Relaxed structures from a DFT study of an S vacancy near the interface of amorphous HfO2 on monolayer MoS2

They can include metastable forms and reference structures, such as a clean host or a free molecule. Learned potentials proposed many of the starting structures, and made any amorphous part.

A reaction's end (H10Hf46Mo16O96S31), relaxed in r2SCAN+rVV10:
199
Lattice="12.6898 0 0 0 10.9897 0 0 0 19.6023" pbc="T T T"
S 4.538 1.444 1.409
S 7.712 1.419 1.436
S 1.395 1.415 1.473
S 10.922 1.438 1.516
S 2.985 4.19 1.495
S 6.11 4.188 1.452
S 9.333 4.167 1.491
S 12.507 4.173 1.499
S 1.402 6.932 1.501
S 7.715 6.934 1.477
S 10.916 6.915 1.472
S 4.532 6.952 1.526
S 2.973 9.707 1.46
S 6.149 9.705 1.477
S 9.331 9.702 1.493
S 12.517 9.686 1.479
Mo 3.015 0.55 2.99
Mo 9.298 0.53 3.037
Mo 6.091 0.558 2.971
Mo 4.561 3.217 2.985
Mo 7.7 3.256 3.001
Mo 6.133 6.016 3.04
Mo 9.305 6.014 3.026
Mo 12.507 6.012 3.049
Mo 1.408 8.771 3.045
Mo 4.561 8.805 3.041
Mo 7.72 8.772 3.031
Mo 10.927 8.755 3.019
Mo 12.508 0.507 3.062
Mo 1.417 3.246 3.05
Mo 10.914 3.268 3.068
Mo 2.981 6.012 3.075
S 1.459 1.42 4.583
S 7.641 1.449 4.564
S 10.878 1.424 4.618
S 3.03 4.111 4.604
S 6.115 4.131 4.561
S 9.284 4.18 4.585
S 12.515 4.182 4.609
S 1.402 6.935 4.623
S 7.72 6.938 4.589
S 10.89 6.922 4.571
S 4.572 6.958 4.61
S 9.322 9.658 4.551
S 12.511 9.653 4.588
S 3.015 9.752 4.59
S 6.115 9.761 4.584
H 4.838 1.547 5.561
H 4.749 1.814 6.252
H 8.992 10.11 6.677
H 11.227 7.423 6.983
O 2.457 2.018 7.236
H 8.992 3.397 7.154
O 12.037 2.566 7.335
O 11.862 10.648 7.262
O 9.109 10.791 7.348
H 6.271 5.415 7.417
O 12.109 7.502 7.369
Hf 10.695 1.187 7.543
O 6.682 6.288 7.544
O 1.568 4.749 7.607
O 3.619 6.608 7.621
O 5.297 3.852 7.783
O 4.275 9.787 7.824
O 8.925 2.8 7.92
O 1.871 9.762 7.962
Hf 3.055 0.499 8.337
O 5.12 1.078 8.331
Hf 1.01 2.841 8.345
Hf 3.567 4.716 8.268
O 10.988 4.976 8.343
Hf 12.623 9.277 8.405
O 7.532 8.967 8.475
Hf 0.075 5.807 8.564
Hf 3.225 8.205 8.632
Hf 6.562 2.577 8.674
Hf 5.94 10.196 8.865
O 1.27 7.495 9.058
O 7.468 0.662 9.252
O 1.007 1.095 9.302
Hf 7.173 7.033 9.255
O 10.439 0.706 9.44
O 9.081 6.416 9.421
O 10.672 8.835 9.405
Hf 9.067 10.051 9.402
O 2.949 3.185 9.581
O 7.444 4.385 9.559
Hf 9.58 4.385 9.609
O 5.267 8.075 9.574
O 0.56 4.247 9.902
O 3.674 5.542 10.15
O 3.131 0.159 10.337
O 12.163 6.534 10.441
O 0.411 9.688 10.359
O 5.921 2.53 10.537
O 11.096 3.177 10.58
O 3.028 8.275 10.765
O 8.411 8.527 10.845
O 5.764 10.557 10.8
Hf 10.184 7.341 10.936
O 8.532 2.638 11.013
O 6.473 6.214 11.09
Hf 1.133 0.503 11.197
Hf 0.851 7.92 11.176
Hf 10.284 1.554 11.322
Hf 4.59 6.955 11.3
O 8.85 10.918 11.315
Hf 7.078 1.054 11.436
Hf 2.91 3.984 11.439
O 10.229 5.327 11.379
Hf 6.82 4.155 11.559
Hf 12.172 4.663 11.636
Hf 4.007 10.173 11.872
O 1.485 5.424 11.961
O 1.762 2.288 12.091
O 11.613 8.251 12.127
O 12.019 0.745 12.206
O 4.855 4.25 12.275
O 5.214 8.586 12.489
O 2.04 10.227 12.497
Hf 8.235 9.286 12.76
O 6.834 2.429 13.046
O 8.18 4.67 13.031
O 9.256 7.384 12.986
O 1.481 7.873 13.037
O 4.513 0.611 13.063
O 3.731 6.542 13.139
O 7.119 10.873 13.191
O 9.786 1.682 13.303
O 12.287 3.568 13.368
O 9.931 9.821 13.523
O 12.175 6.141 13.646
O 2.762 4.014 13.679
Hf 1.769 6.062 13.988
Hf 11.158 0.344 14.145
Hf 1.304 2.583 14.14
Hf 11.039 7.931 14.058
O 6.006 5.944 14.186
Hf 8.521 3.01 14.283
Hf 5.008 7.737 14.336
Hf 4.623 4.458 14.439
Hf 8.04 6.279 14.39
O 7.171 8.31 14.393
Hf 1.582 9.441 14.388
Hf 5.883 0.881 14.456
O 12.233 9.575 14.558
O 1.689 0.528 14.669
O 3.541 9.092 14.834
O 4.771 2.497 15.133
O 9.982 6.164 15.13
Hf 11.552 4.773 15.17
O 12.427 1.751 15.349
O 0.922 4.555 15.321
O 1.355 7.522 15.383
O 7.512 1.784 15.541
O 10.172 3.264 15.465
O 7.798 4.523 15.509
O 3.425 5.822 15.47
O 5.694 10.292 15.667
O 10.165 0.529 15.819
O 9.9 8.709 15.88
O 2.247 2.585 16.107
O 11.974 6.55 16.404
O 5.232 7.79 16.362
O 7.836 6.923 16.47
O 5.276 4.498 16.597
Hf 7.074 8.888 16.582
O 1.625 9.666 16.646
Hf 1.262 0.711 16.716
Hf 3.883 9.506 16.844
Hf 11.21 2.085 17.04
Hf 4.217 2.452 17.094
Hf 10.155 7.107 17.103
O 11.818 4.085 17.16
Hf 0.808 7.724 17.247
O 8.063 10.524 17.17
O 3.327 0.522 17.296
Hf 1.21 3.979 17.29
Hf 7.186 5.065 17.323
O 12.058 0.115 17.412
Hf 3.793 5.986 17.439
Hf 10.243 10.178 17.363
Hf 7.737 1.55 17.509
O 1.612 5.919 17.846
O 3.054 7.909 17.801
O 5.788 1.56 17.908
O 11.588 8.46 17.933
O 0.528 2.209 18.012
O 3.237 3.994 18.043
O 7.813 3.434 18.146
O 5.638 9.431 18.135
O 9.735 1.271 18.2
O 9.158 5.653 18.22
O 8.928 8.497 18.25
O 5.663 6.103 18.502
H 5.833 10.304 18.508
H 9.537 4.865 18.628
H 5.823 6.928 18.978
H 8.792 8.299 19.182

A reaction's end (H10Hf46Mo16O96S31), relaxed in r2SCAN+rVV10:
199
Lattice="12.6898 0 0 0 10.9897 0 0 0 19.6023" pbc="T T T"
S 4.418 1.405 1.536
S 7.575 1.38 1.531
S 9.213 4.117 1.544
S 2.789 4.151 1.507
S 6.06 4.156 1.467
S 1.25 6.898 1.509
S 4.409 6.895 1.509
S 7.621 6.904 1.493
S 10.79 6.881 1.502
S 2.839 9.656 1.497
S 6.029 9.657 1.518
S 9.203 9.68 1.54
S 12.38 9.664 1.516
S 1.279 1.375 1.555
S 10.79 1.4 1.582
S 12.374 4.118 1.55
Mo 4.438 3.308 3.019
Mo 6.028 5.982 3.037
Mo 2.903 0.422 3.088
Mo 5.943 0.425 3.082
Mo 9.167 0.494 3.105
Mo 12.384 0.469 3.117
Mo 1.283 3.218 3.116
Mo 7.584 3.233 3.073
Mo 10.788 3.232 3.127
Mo 2.837 5.976 3.067
Mo 9.191 5.977 3.06
Mo 12.373 5.973 3.077
Mo 1.273 8.721 3.071
Mo 4.436 8.724 3.054
Mo 7.597 8.723 3.067
Mo 10.799 8.717 3.057
H 4.436 0.529 4.153
H 4.446 2.247 4.331
S 1.331 1.362 4.641
S 7.508 1.396 4.632
S 2.887 4.15 4.639
S 6.008 4.167 4.604
S 9.169 4.157 4.644
S 1.273 6.889 4.635
S 4.446 6.889 4.605
S 7.601 6.89 4.609
S 10.769 6.886 4.611
S 2.871 9.608 4.646
S 9.195 9.608 4.595
S 12.382 9.604 4.624
S 10.759 1.387 4.675
S 12.384 4.16 4.662
S 6.001 9.613 4.651
H 9.014 10.114 6.688
H 11.244 7.426 7
O 2.501 2.024 7.21
H 9.027 3.398 7.152
O 12.076 2.569 7.327
O 11.908 10.662 7.271
H 6.302 5.42 7.423
O 12.133 7.506 7.369
O 9.158 10.788 7.362
O 6.712 6.294 7.547
Hf 10.732 1.194 7.551
O 1.601 4.758 7.602
O 3.648 6.618 7.617
O 5.337 3.869 7.78
O 4.313 9.787 7.812
O 8.956 2.803 7.919
O 1.909 9.77 7.956
O 5.176 1.081 8.245
Hf 3.104 0.508 8.312
Hf 1.054 2.845 8.329
Hf 3.605 4.725 8.26
O 11.021 4.977 8.339
Hf 12.662 9.28 8.405
O 7.571 8.969 8.471
Hf 0.107 5.81 8.56
Hf 3.26 8.213 8.63
Hf 6.597 2.581 8.651
Hf 5.984 10.202 8.844
O 1.302 7.502 9.052
O 7.504 0.666 9.247
O 1.05 1.104 9.29
Hf 7.21 7.035 9.257
O 10.477 0.706 9.448
O 9.12 6.423 9.42
O 10.712 8.838 9.408
Hf 9.106 10.053 9.406
O 2.988 3.19 9.568
O 7.481 4.396 9.554
Hf 9.614 4.391 9.607
O 5.303 8.079 9.57
O 0.597 4.248 9.896
O 3.71 5.548 10.145
O 3.175 0.168 10.315
O 12.199 6.536 10.439
O 0.45 9.695 10.355
O 5.954 2.531 10.516
O 11.131 3.182 10.575
O 3.063 8.281 10.761
O 8.448 8.53 10.846
O 5.796 10.565 10.777
Hf 10.222 7.344 10.938
O 8.566 2.645 11.009
O 6.509 6.219 11.09
Hf 1.172 0.513 11.185
Hf 0.886 7.924 11.173
Hf 10.319 1.561 11.322
Hf 4.625 6.96 11.297
O 8.883 10.924 11.315
Hf 7.11 1.057 11.423
Hf 2.946 3.989 11.43
O 10.266 5.33 11.378
Hf 6.854 4.156 11.55
Hf 12.21 4.665 11.629
Hf 4.043 10.18 11.855
O 1.523 5.431 11.955
O 1.8 2.296 12.083
O 11.652 8.256 12.125
O 12.058 0.753 12.2
O 4.89 4.255 12.268
O 5.249 8.595 12.481
O 2.08 10.239 12.486
Hf 8.275 9.294 12.759
O 4.55 0.618 13.047
O 6.869 2.432 13.036
O 8.21 4.676 13.028
O 9.296 7.389 12.986
O 1.522 7.881 13.031
O 3.772 6.548 13.14
O 7.148 10.876 13.18
O 9.823 1.689 13.303
O 12.325 3.574 13.363
O 9.971 9.828 13.522
O 12.214 6.148 13.645
O 2.799 4.021 13.672
Hf 1.806 6.069 13.985
Hf 11.199 0.352 14.14
Hf 1.343 2.59 14.134
Hf 11.079 7.936 14.058
O 6.043 5.954 14.188
Hf 8.555 3.017 14.28
Hf 5.048 7.749 14.331
Hf 5.915 0.888 14.445
Hf 4.659 4.468 14.436
Hf 8.078 6.285 14.389
O 7.209 8.317 14.392
Hf 1.622 9.45 14.38
O 12.273 9.583 14.553
O 1.729 0.537 14.663
O 3.578 9.099 14.83
O 4.809 2.506 15.128
O 10.02 6.169 15.13
Hf 11.59 4.777 15.167
O 12.467 1.758 15.346
O 0.959 4.56 15.317
O 1.392 7.53 15.376
O 7.545 1.789 15.536
O 10.208 3.27 15.46
O 7.837 4.53 15.508
O 3.458 5.822 15.471
O 5.731 10.3 15.66
O 10.204 0.535 15.813
O 9.947 8.712 15.878
O 2.288 2.593 16.102
O 12.013 6.553 16.401
O 5.268 7.799 16.36
O 7.877 6.933 16.473
O 5.314 4.505 16.596
Hf 7.107 8.896 16.58
O 1.664 9.674 16.64
Hf 1.302 0.719 16.712
Hf 3.918 9.513 16.839
Hf 11.247 2.09 17.036
Hf 4.257 2.46 17.091
Hf 10.196 7.111 17.105
O 11.857 4.09 17.156
Hf 0.849 7.73 17.242
O 8.102 10.527 17.164
O 3.365 0.529 17.291
Hf 1.25 3.985 17.286
Hf 7.224 5.071 17.324
O 12.097 0.123 17.409
Hf 3.83 5.992 17.441
Hf 10.284 10.184 17.356
Hf 7.77 1.553 17.504
O 1.652 5.925 17.845
O 3.09 7.918 17.799
O 5.823 1.565 17.915
O 11.633 8.463 17.931
O 0.569 2.215 18.008
O 3.277 4 18.044
O 7.849 3.437 18.14
O 5.675 9.447 18.133
O 9.77 1.276 18.195
O 9.195 5.658 18.225
O 8.984 8.508 18.256
O 5.7 6.107 18.504
H 5.866 10.325 18.497
H 9.571 4.868 18.632
H 5.865 6.921 18.997
H 8.865 8.327 19.194

A reaction's end (H10Hf46Mo16O96S31), relaxed in r2SCAN+rVV10:
199
Lattice="12.6898 0 0 0 10.9897 0 0 0 19.6023" pbc="T T T"
S 4.533 1.449 1.408
S 7.707 1.424 1.435
S 1.389 1.42 1.472
S 10.916 1.442 1.517
S 2.979 4.194 1.494
S 6.105 4.192 1.452
S 9.328 4.171 1.492
S 12.501 4.177 1.499
S 1.396 6.937 1.5
S 7.71 6.938 1.476
S 10.91 6.919 1.472
S 4.527 6.956 1.524
S 2.967 9.712 1.459
S 6.144 9.71 1.476
S 9.325 9.706 1.492
S 12.511 9.691 1.478
Mo 9.293 0.535 3.037
Mo 3.01 0.554 2.989
Mo 6.086 0.562 2.97
Mo 4.555 3.221 2.984
Mo 1.411 3.251 3.05
Mo 7.695 3.26 3.001
Mo 6.127 6.021 3.039
Mo 9.3 6.019 3.026
Mo 12.501 6.016 3.048
Mo 1.402 8.775 3.043
Mo 4.555 8.81 3.04
Mo 7.714 8.777 3.03
Mo 10.921 8.759 3.018
Mo 12.502 0.512 3.062
Mo 10.909 3.272 3.068
Mo 2.975 6.016 3.074
S 1.454 1.425 4.583
S 10.873 1.428 4.618
S 7.635 1.453 4.563
S 3.024 4.116 4.603
S 6.109 4.135 4.56
S 9.278 4.184 4.585
S 12.51 4.187 4.609
S 1.397 6.939 4.621
S 7.714 6.943 4.588
S 10.884 6.926 4.571
S 4.566 6.962 4.609
S 9.316 9.662 4.55
S 12.505 9.657 4.587
S 3.009 9.757 4.588
S 6.109 9.765 4.583
H 4.833 1.548 5.56
H 4.744 1.813 6.251
H 8.994 10.109 6.677
H 11.229 7.422 6.982
O 2.459 2.017 7.236
H 8.993 3.396 7.154
O 12.039 2.565 7.335
O 11.864 10.648 7.263
O 9.111 10.79 7.349
H 6.273 5.414 7.417
O 12.11 7.5 7.368
Hf 10.697 1.187 7.543
O 6.684 6.287 7.545
O 1.57 4.748 7.608
O 3.62 6.607 7.621
O 5.299 3.851 7.784
O 4.277 9.786 7.824
O 8.926 2.799 7.92
O 1.872 9.761 7.962
Hf 3.058 0.498 8.337
O 5.122 1.077 8.331
Hf 1.011 2.84 8.345
Hf 3.569 4.715 8.269
O 10.989 4.975 8.343
Hf 12.625 9.275 8.405
O 7.533 8.966 8.476
Hf 0.076 5.806 8.564
Hf 3.226 8.204 8.632
Hf 6.564 2.576 8.674
Hf 5.942 10.195 8.865
O 1.271 7.494 9.057
O 7.469 0.661 9.252
O 1.009 1.094 9.302
Hf 7.176 7.032 9.255
O 10.441 0.705 9.44
O 9.083 6.415 9.421
O 10.674 8.834 9.405
Hf 9.069 10.05 9.402
O 2.95 3.184 9.581
O 7.446 4.384 9.559
Hf 9.582 4.384 9.609
O 5.269 8.074 9.574
O 0.561 4.246 9.902
O 3.676 5.54 10.151
O 3.132 0.158 10.337
O 12.165 6.533 10.442
O 0.412 9.687 10.359
O 5.923 2.529 10.537
O 11.097 3.176 10.58
O 3.03 8.274 10.764
O 8.413 8.525 10.846
O 5.766 10.556 10.8
Hf 10.187 7.339 10.937
O 8.533 2.637 11.013
O 6.475 6.213 11.09
Hf 1.135 0.502 11.197
Hf 0.853 7.919 11.176
Hf 10.286 1.552 11.322
Hf 4.592 6.954 11.3
O 8.851 10.917 11.315
Hf 7.08 1.052 11.436
Hf 2.913 3.982 11.44
O 10.231 5.326 11.379
Hf 6.822 4.153 11.559
Hf 12.174 4.661 11.636
Hf 4.009 10.172 11.873
O 1.487 5.421 11.962
O 1.764 2.287 12.091
O 11.615 8.25 12.128
O 12.02 0.743 12.206
O 4.857 4.248 12.276
O 5.215 8.585 12.489
O 2.041 10.225 12.496
Hf 8.237 9.285 12.761
O 6.836 2.427 13.046
O 8.182 4.669 13.032
O 9.258 7.382 12.986
O 1.483 7.871 13.037
O 4.515 0.61 13.063
O 3.733 6.54 13.138
O 7.121 10.872 13.191
O 9.788 1.681 13.304
O 12.289 3.567 13.368
O 9.933 9.82 13.524
O 12.177 6.14 13.646
O 2.764 4.012 13.68
Hf 1.771 6.061 13.988
Hf 11.16 0.343 14.145
Hf 1.306 2.582 14.14
Hf 11.041 7.929 14.058
O 6.009 5.942 14.186
Hf 8.523 3.009 14.284
Hf 5.009 7.735 14.336
Hf 4.625 4.456 14.439
Hf 8.042 6.278 14.39
O 7.172 8.309 14.393
Hf 1.584 9.439 14.388
Hf 5.885 0.879 14.457
O 12.235 9.573 14.558
O 1.691 0.527 14.669
O 3.543 9.091 14.833
O 4.773 2.496 15.133
O 9.985 6.163 15.131
Hf 11.554 4.771 15.17
O 12.43 1.749 15.349
O 0.924 4.554 15.322
O 1.357 7.52 15.382
O 7.514 1.783 15.542
O 10.174 3.263 15.465
O 7.8 4.521 15.509
O 3.427 5.821 15.469
O 5.696 10.291 15.668
O 10.167 0.527 15.819
O 9.902 8.708 15.88
O 2.249 2.583 16.107
O 11.976 6.548 16.403
O 5.234 7.789 16.362
O 7.838 6.922 16.471
O 5.278 4.497 16.598
Hf 7.076 8.887 16.582
O 1.627 9.665 16.646
Hf 1.265 0.709 16.716
Hf 3.885 9.505 16.843
Hf 11.212 2.083 17.04
Hf 4.219 2.45 17.095
Hf 10.157 7.106 17.103
O 11.82 4.084 17.16
Hf 0.811 7.722 17.247
O 8.065 10.522 17.171
O 3.329 0.52 17.296
Hf 1.212 3.978 17.29
Hf 7.188 5.064 17.324
O 12.06 0.114 17.412
Hf 3.795 5.984 17.439
Hf 10.245 10.177 17.363
Hf 7.739 1.548 17.51
O 1.614 5.917 17.847
O 3.056 7.907 17.801
O 5.79 1.558 17.909
O 11.59 8.458 17.933
O 0.53 2.207 18.012
O 3.239 3.992 18.043
O 7.814 3.433 18.147
O 5.641 9.428 18.135
O 9.737 1.27 18.2
O 9.16 5.652 18.219
O 8.931 8.496 18.25
O 5.664 6.103 18.502
H 5.836 10.3 18.509
H 9.539 4.864 18.628
H 5.824 6.93 18.974
H 8.795 8.298 19.182

A reaction's end (H10Hf46Mo16O96S31), relaxed in r2SCAN+rVV10:
199
Lattice="12.6898 0 0 0 10.9897 0 0 0 19.6023" pbc="T T T"
S 4.402 1.403 1.534
S 7.56 1.378 1.531
S 2.772 4.148 1.504
S 9.197 4.115 1.544
S 12.357 4.117 1.55
S 6.045 4.154 1.465
S 1.233 6.897 1.507
S 4.393 6.892 1.505
S 7.607 6.903 1.492
S 10.774 6.88 1.503
S 2.822 9.654 1.495
S 6.014 9.655 1.517
S 9.186 9.679 1.542
S 12.363 9.662 1.516
S 1.262 1.373 1.554
S 10.773 1.398 1.583
Mo 4.422 3.306 3.016
Mo 6.012 5.98 3.035
Mo 2.887 0.42 3.086
Mo 5.926 0.423 3.082
Mo 9.15 0.492 3.107
Mo 12.369 0.467 3.118
Mo 1.266 3.216 3.115
Mo 7.567 3.231 3.073
Mo 10.772 3.231 3.128
Mo 2.82 5.974 3.064
Mo 9.175 5.975 3.061
Mo 12.357 5.972 3.077
Mo 1.256 8.719 3.07
Mo 4.419 8.721 3.051
Mo 7.58 8.721 3.067
Mo 10.783 8.716 3.058
H 4.419 0.528 4.152
H 4.43 2.245 4.328
S 1.316 1.361 4.641
S 7.491 1.395 4.633
S 2.871 4.149 4.636
S 5.99 4.166 4.602
S 9.153 4.155 4.644
S 1.258 6.886 4.633
S 4.429 6.887 4.602
S 7.583 6.888 4.608
S 10.753 6.885 4.612
S 2.855 9.605 4.644
S 5.983 9.611 4.649
S 9.178 9.606 4.596
S 12.366 9.602 4.624
S 10.744 1.386 4.676
S 12.368 4.159 4.662
H 9.014 10.114 6.688
H 11.248 7.425 7.002
O 2.505 2.023 7.208
H 9.032 3.398 7.153
O 12.082 2.569 7.327
O 11.916 10.663 7.272
H 6.308 5.419 7.425
O 12.138 7.505 7.369
O 9.165 10.787 7.362
O 6.717 6.294 7.549
Hf 10.738 1.193 7.551
O 1.607 4.757 7.602
O 3.655 6.618 7.618
O 5.342 3.869 7.781
O 4.319 9.787 7.813
O 8.961 2.803 7.92
O 1.915 9.77 7.957
O 5.182 1.081 8.246
Hf 3.11 0.508 8.312
Hf 1.06 2.845 8.328
Hf 3.611 4.725 8.262
O 11.027 4.977 8.34
Hf 12.668 9.28 8.405
O 7.576 8.969 8.472
Hf 0.113 5.81 8.56
Hf 3.266 8.213 8.631
Hf 6.603 2.581 8.652
Hf 5.989 10.202 8.844
O 1.308 7.502 9.052
O 7.51 0.666 9.248
O 1.057 1.105 9.29
Hf 7.216 7.035 9.258
O 10.483 0.706 9.448
O 9.127 6.423 9.42
O 10.718 8.838 9.409
Hf 9.112 10.052 9.406
O 2.994 3.19 9.567
O 7.487 4.396 9.554
Hf 9.62 4.391 9.608
O 5.309 8.079 9.571
O 0.603 4.247 9.895
O 3.716 5.547 10.146
O 3.181 0.168 10.316
O 12.205 6.536 10.439
O 0.456 9.694 10.356
O 5.96 2.531 10.516
O 11.137 3.182 10.576
O 3.069 8.281 10.762
O 8.454 8.53 10.847
O 5.802 10.565 10.777
Hf 10.228 7.343 10.938
O 8.572 2.645 11.009
O 6.515 6.219 11.091
Hf 1.178 0.512 11.185
Hf 0.892 7.924 11.173
Hf 10.325 1.561 11.322
Hf 4.632 6.96 11.298
O 8.89 10.924 11.315
Hf 7.117 1.057 11.424
Hf 2.952 3.988 11.431
O 10.272 5.33 11.379
Hf 6.86 4.156 11.551
Hf 12.217 4.665 11.629
Hf 4.05 10.18 11.855
O 1.529 5.43 11.955
O 1.806 2.295 12.083
O 11.658 8.256 12.126
O 12.065 0.753 12.2
O 4.897 4.254 12.269
O 5.256 8.595 12.482
O 2.086 10.239 12.487
Hf 8.282 9.294 12.76
O 4.557 0.619 13.047
O 6.876 2.432 13.037
O 8.217 4.676 13.029
O 9.302 7.389 12.987
O 1.528 7.881 13.031
O 3.778 6.548 13.14
O 7.155 10.875 13.18
O 9.829 1.689 13.303
O 12.332 3.574 13.363
O 9.978 9.828 13.522
O 12.221 6.148 13.645
O 2.805 4.021 13.673
Hf 1.812 6.069 13.985
Hf 11.206 0.352 14.14
Hf 1.35 2.59 14.135
Hf 11.085 7.936 14.059
O 6.05 5.954 14.189
Hf 8.562 3.017 14.281
Hf 5.055 7.749 14.331
Hf 5.922 0.888 14.445
Hf 4.665 4.468 14.436
Hf 8.085 6.285 14.389
O 7.216 8.317 14.392
Hf 1.629 9.45 14.38
O 12.28 9.583 14.553
O 1.736 0.537 14.663
O 3.585 9.099 14.83
O 4.816 2.506 15.128
O 10.027 6.169 15.13
Hf 11.596 4.777 15.167
O 12.473 1.758 15.346
O 0.966 4.56 15.318
O 1.399 7.53 15.377
O 7.552 1.789 15.536
O 10.214 3.269 15.461
O 7.844 4.53 15.509
O 3.464 5.822 15.472
O 5.737 10.299 15.659
O 10.211 0.535 15.813
O 9.954 8.712 15.877
O 2.295 2.593 16.103
O 12.02 6.553 16.402
O 5.274 7.799 16.36
O 7.883 6.934 16.474
O 5.321 4.505 16.597
Hf 7.113 8.896 16.58
O 1.67 9.674 16.64
Hf 1.309 0.718 16.712
Hf 3.925 9.513 16.84
Hf 11.254 2.09 17.036
Hf 4.264 2.46 17.092
Hf 10.203 7.111 17.105
O 11.864 4.09 17.156
Hf 0.856 7.729 17.243
O 8.109 10.526 17.164
O 3.372 0.529 17.291
Hf 1.257 3.985 17.287
Hf 7.231 5.072 17.325
O 12.104 0.123 17.409
Hf 3.837 5.992 17.442
Hf 10.291 10.183 17.355
Hf 7.777 1.553 17.504
O 1.659 5.925 17.845
O 3.097 7.918 17.799
O 5.829 1.563 17.915
O 11.641 8.463 17.931
O 0.576 2.215 18.008
O 3.284 4 18.045
O 7.854 3.436 18.141
O 5.682 9.448 18.133
O 9.776 1.277 18.195
O 9.203 5.657 18.224
O 8.993 8.508 18.257
O 5.706 6.108 18.505
H 5.873 10.328 18.495
H 9.579 4.867 18.63
H 5.872 6.921 18.997
H 8.876 8.332 19.195
